Relaxed structures from a DFT study of a single Rh adatom on Rh(111) with Ni in a quarter of its top layer

They can include metastable forms and reference structures, such as a clean host or a free molecule. Learned potentials proposed many of the starting structures, and made any amorphous part.

A clean slab (Ni4Rh60, net moment 7 μB), relaxed in r2SCAN+rVV10 with the first 32 atoms held:
64
Lattice="10.7147 0 0 5.3573 9.2792 0 0 0 22.1" pbc="T T F"
Rh 1.339 0.773 2
Rh 4.018 0.773 2
Rh 6.697 0.773 2
Rh 9.375 0.773 2
Rh 2.679 3.093 2
Rh 5.357 3.093 2
Rh 8.036 3.093 2
Rh 10.715 3.093 2
Rh 4.018 5.413 2
Rh 6.697 5.413 2
Rh 9.375 5.413 2
Rh 12.054 5.413 2
Rh 5.357 7.733 2
Rh 8.036 7.733 2
Rh 10.715 7.733 2
Rh 13.393 7.733 2
Rh 2.679 1.546 4.187
Rh 5.357 1.546 4.187
Rh 8.036 1.546 4.187
Rh 10.715 1.546 4.187
Rh 4.018 3.866 4.187
Rh 6.697 3.866 4.187
Rh 9.375 3.866 4.187
Rh 12.054 3.866 4.187
Rh 5.357 6.186 4.187
Rh 8.036 6.186 4.187
Rh 10.715 6.186 4.187
Rh 13.393 6.186 4.187
Rh 6.697 8.506 4.187
Rh 9.375 8.506 4.187
Rh 12.054 8.506 4.187
Rh 14.733 8.506 4.187
Rh 4.018 2.32 6.34
Rh 9.375 2.32 6.34
Rh 6.697 6.959 6.34
Rh 12.054 6.959 6.34
Rh 0.003 0.002 6.353
Rh 2.676 0.002 6.353
Rh 5.36 0.002 6.353
Rh 8.033 0.002 6.353
Rh 1.339 2.317 6.353
Rh 6.697 2.317 6.353
Rh 2.681 4.641 6.353
Rh 5.354 4.641 6.353
Rh 8.039 4.641 6.353
Rh 10.712 4.641 6.353
Rh 4.018 6.956 6.353
Rh 9.375 6.956 6.353
Ni 1.339 0.773 8.462
Rh 4.018 0.772 8.494
Ni 6.697 0.773 8.462
Rh 9.375 0.772 8.494
Rh 2.678 3.093 8.494
Rh 5.358 3.093 8.494
Rh 8.035 3.093 8.494
Rh 10.716 3.093 8.494
Ni 4.018 5.413 8.462
Rh 6.697 5.412 8.494
Ni 9.375 5.413 8.462
Rh 12.054 5.412 8.494
Rh 5.356 7.733 8.494
Rh 8.037 7.733 8.494
Rh 10.714 7.733 8.494
Rh 13.394 7.733 8.494

A clean slab (Ni4Rh60, net moment 0.7 μB), relaxed in PBEsol with the first 32 atoms held:
64
Lattice="10.692 0 0 5.346 9.2596 0 0 0 22.0534" pbc="T T F"
Rh 1.337 0.772 1.996
Rh 4.01 0.772 1.996
Rh 6.683 0.772 1.996
Rh 9.355 0.772 1.996
Rh 2.673 3.087 1.996
Rh 5.346 3.087 1.996
Rh 8.019 3.087 1.996
Rh 10.692 3.087 1.996
Rh 4.01 5.401 1.996
Rh 6.683 5.402 1.996
Rh 9.355 5.401 1.996
Rh 12.028 5.402 1.996
Rh 5.346 7.716 1.996
Rh 8.019 7.716 1.996
Rh 10.692 7.716 1.996
Rh 13.365 7.716 1.996
Rh 2.673 1.543 4.178
Rh 5.346 1.543 4.178
Rh 8.019 1.543 4.178
Rh 10.692 1.543 4.178
Rh 4.01 3.858 4.178
Rh 6.683 3.858 4.178
Rh 9.355 3.858 4.178
Rh 12.028 3.858 4.178
Rh 5.346 6.173 4.178
Rh 8.019 6.173 4.178
Rh 10.692 6.173 4.178
Rh 13.365 6.173 4.178
Rh 6.683 8.488 4.178
Rh 9.355 8.488 4.178
Rh 12.028 8.488 4.178
Rh 14.702 8.488 4.178
Rh 0.003 0.002 6.323
Rh 2.67 0.002 6.323
Rh 5.349 0.002 6.323
Rh 8.016 0.002 6.323
Rh 1.337 2.312 6.323
Rh 4.01 2.315 6.322
Rh 6.682 2.312 6.323
Rh 9.356 2.315 6.322
Rh 2.676 4.631 6.323
Rh 5.343 4.631 6.323
Rh 8.022 4.631 6.323
Rh 10.689 4.631 6.323
Rh 4.01 6.941 6.323
Rh 6.683 6.945 6.322
Rh 9.355 6.941 6.323
Rh 12.028 6.945 6.322
Ni 1.337 0.772 8.396
Ni 6.683 0.772 8.396
Ni 4.01 5.401 8.396
Ni 9.355 5.401 8.396
Rh 4.01 0.774 8.457
Rh 9.356 0.774 8.457
Rh 2.675 3.085 8.457
Rh 5.344 3.085 8.457
Rh 8.021 3.085 8.457
Rh 10.69 3.085 8.457
Rh 6.683 5.404 8.457
Rh 12.028 5.404 8.457
Rh 5.348 7.715 8.457
Rh 8.017 7.715 8.457
Rh 10.694 7.715 8.457
Rh 13.363 7.715 8.457

A clean slab (Ni4Rh60, net moment 5.6 μB), relaxed in RPBE with the first 32 atoms held:
64
Lattice="10.9002 0 0 5.4501 9.4399 0 0 0 22.4828" pbc="T T F"
Rh 1.363 0.787 2.035
Rh 4.088 0.787 2.035
Rh 6.813 0.787 2.035
Rh 9.538 0.787 2.035
Rh 2.725 3.147 2.035
Rh 5.45 3.147 2.035
Rh 8.175 3.147 2.035
Rh 10.9 3.147 2.035
Rh 4.088 5.507 2.035
Rh 6.813 5.507 2.035
Rh 9.538 5.507 2.035
Rh 12.263 5.507 2.035
Rh 5.45 7.867 2.035
Rh 8.175 7.867 2.035
Rh 10.9 7.867 2.035
Rh 13.625 7.867 2.035
Rh 2.725 1.573 4.26
Rh 5.45 1.573 4.26
Rh 8.175 1.573 4.26
Rh 10.9 1.573 4.26
Rh 4.088 3.933 4.26
Rh 6.813 3.933 4.26
Rh 9.538 3.933 4.26
Rh 12.263 3.933 4.26
Rh 5.45 6.293 4.26
Rh 8.175 6.293 4.26
Rh 10.9 6.293 4.26
Rh 13.625 6.293 4.26
Rh 6.813 8.653 4.26
Rh 9.538 8.653 4.26
Rh 12.263 8.653 4.26
Rh 14.988 8.653 4.26
Rh 0.003 0.002 6.446
Rh 2.722 0.002 6.446
Rh 5.453 0.002 6.446
Rh 8.172 0.002 6.446
Rh 1.363 2.356 6.446
Rh 4.088 2.36 6.441
Rh 6.813 2.356 6.446
Rh 9.538 2.36 6.441
Rh 2.728 4.722 6.446
Rh 5.447 4.722 6.446
Rh 8.178 4.722 6.446
Rh 10.897 4.722 6.446
Rh 4.088 7.076 6.446
Rh 6.813 7.08 6.441
Rh 9.538 7.076 6.446
Rh 12.263 7.08 6.441
Ni 1.363 0.787 8.578
Rh 4.088 0.787 8.622
Ni 6.813 0.787 8.578
Rh 9.538 0.787 8.622
Rh 2.726 3.146 8.622
Rh 5.449 3.146 8.622
Rh 8.176 3.146 8.622
Rh 10.9 3.146 8.622
Ni 4.088 5.507 8.578
Rh 6.813 5.507 8.622
Ni 9.538 5.507 8.578
Rh 12.263 5.507 8.622
Rh 5.451 7.866 8.622
Rh 8.174 7.866 8.622
Rh 10.901 7.866 8.622
Rh 13.625 7.866 8.622
